Relaxed crystal structures

Hg2AsI (Pmma), relaxed in r2SCAN+D4:
{"group": "Pmma", "cell": {"a": 10.785, "b": 4.735, "c": 10.38}, "sites": [["Hg", "2a", 0, 0, 0], ["Hg", "2e", 0.25, 0, 0.2577], ["Hg", "4j", 0.0568, 0.5, 0.7074], ["As", "4i", 0.0175, 0, 0.2413], ["I", "2f", 0.25, 0.5, 0.5022], ["I", "2f", 0.25, 0.5, 0.9645]]}

ZnSiAs2 (I-42d), relaxed in r2SCAN+D4:
{"group": "I-42d", "cell": {"a": 5.584, "c": 10.889}, "sites": [["Zn", "4a", 0, 0, 0], ["Si", "4b", 0, 0, 0.5], ["As", "8d", 0.2625, 0.25, 0.125]]}

CuAsS (Pnma), relaxed in r2SCAN+D4:
{"group": "Pnma", "cell": {"a": 11.295, "b": 3.75, "c": 5.385}, "sites": [["Cu", "4c", 0.1741, 0.25, 0.0671], ["As", "4c", 0.0137, 0.25, 0.3486], ["S", "4c", 0.1683, 0.75, 0.8271]]}

AgAsS (Pnma), relaxed in r2SCAN+D4:
{"group": "Pnma", "cell": {"a": 11.977, "b": 3.829, "c": 6.029}, "sites": [["Ag", "4c", 0.1648, 0.25, 0.0671], ["As", "4c", 0.0107, 0.25, 0.3646], ["S", "4c", 0.1574, 0.75, 0.79]]}

GaGe2As (R3m), relaxed in r2SCAN+D4:
{"group": "R3m", "cell": {"a": 3.996, "c": 19.633}, "sites": [["Ga", "3a", 0, 0, 0], ["Ge", "3a", 0, 0, 0.1248], ["Ge", "3a", 0, 0, 0.4995], ["As", "3a", 0, 0, 0.6239]]}

GaGe3As (R-3m), relaxed in r2SCAN+D4:
{"group": "R-3m", "cell": {"a": 3.999, "c": 49.139}, "sites": [["Ga", "6c", 0, 0, 0.0249], ["As", "6c", 0, 0, 0.376], ["Ge", "6c", 0, 0, 0.4254], ["Ge", "6c", 0, 0, 0.7752], ["Ge", "6c", 0, 0, 0.825]]}

ZnSiAsP (Pmm2), relaxed in r2SCAN:
{"group": "Pmm2", "cell": {"a": 3.823, "b": 3.778, "c": 5.564}, "sites": [["Si", "1a", 0, 0, 0], ["As", "1c", 0.5, 0, 0.2513], ["Zn", "1d", 0.5, 0.5, 0.5207], ["P", "1b", 0, 0.5, 0.7627]]}

Zn2Si2As3P (Fmm2), relaxed in r2SCAN+D4:
{"group": "Fmm2", "cell": {"a": 7.683, "b": 7.638, "c": 11.186}, "sites": [["Si", "8c", 0, 0.2446, 0.5], ["As", "8b", 0.25, 0.25, 0.1245], ["Zn", "8d", 0.2403, 0, 0.2552], ["P", "4a", 0, 0, 0.3817], ["As", "4a", 0, 0, 0.8762]]}

Zn2Si2As3P (Fmm2), relaxed in r2SCAN:
{"group": "Fmm2", "cell": {"a": 7.711, "b": 7.667, "c": 11.228}, "sites": [["Si", "8c", 0, 0.2446, 0.5], ["As", "8b", 0.25, 0.25, 0.1245], ["Zn", "8d", 0.2403, 0, 0.2552], ["P", "4a", 0, 0, 0.3818], ["As", "4a", 0, 0, 0.8763]]}

Zn2Ge2As3P (Fmm2), relaxed in r2SCAN+D4:
{"group": "Fmm2", "cell": {"a": 7.857, "b": 7.824, "c": 11.226}, "sites": [["Ge", "8c", 0, 0.2451, 0.5], ["As", "8b", 0.25, 0.25, 0.1297], ["Zn", "8d", 0.2402, 0, 0.2552], ["P", "4a", 0, 0, 0.3765], ["As", "4a", 0, 0, 0.8711]]}

CdGeAs2 (I-42d), relaxed in r2SCAN+D4:
{"group": "I-42d", "cell": {"a": 5.959, "c": 11.252}, "sites": [["Cd", "4a", 0, 0, 0], ["Ge", "4b", 0, 0, 0.5], ["As", "8d", 0.2786, 0.25, 0.125]]}

Zn2Ge2AsP3 (Fmm2), relaxed in r2SCAN+D4:
{"group": "Fmm2", "cell": {"a": 7.649, "b": 7.683, "c": 11.028}, "sites": [["Ge", "8c", 0, 0.2453, 0.5], ["P", "8b", 0.25, 0.25, 0.1254], ["Zn", "8d", 0.2404, 0, 0.2449], ["P", "4a", 0, 0, 0.3739], ["As", "4a", 0, 0, 0.8687]]}
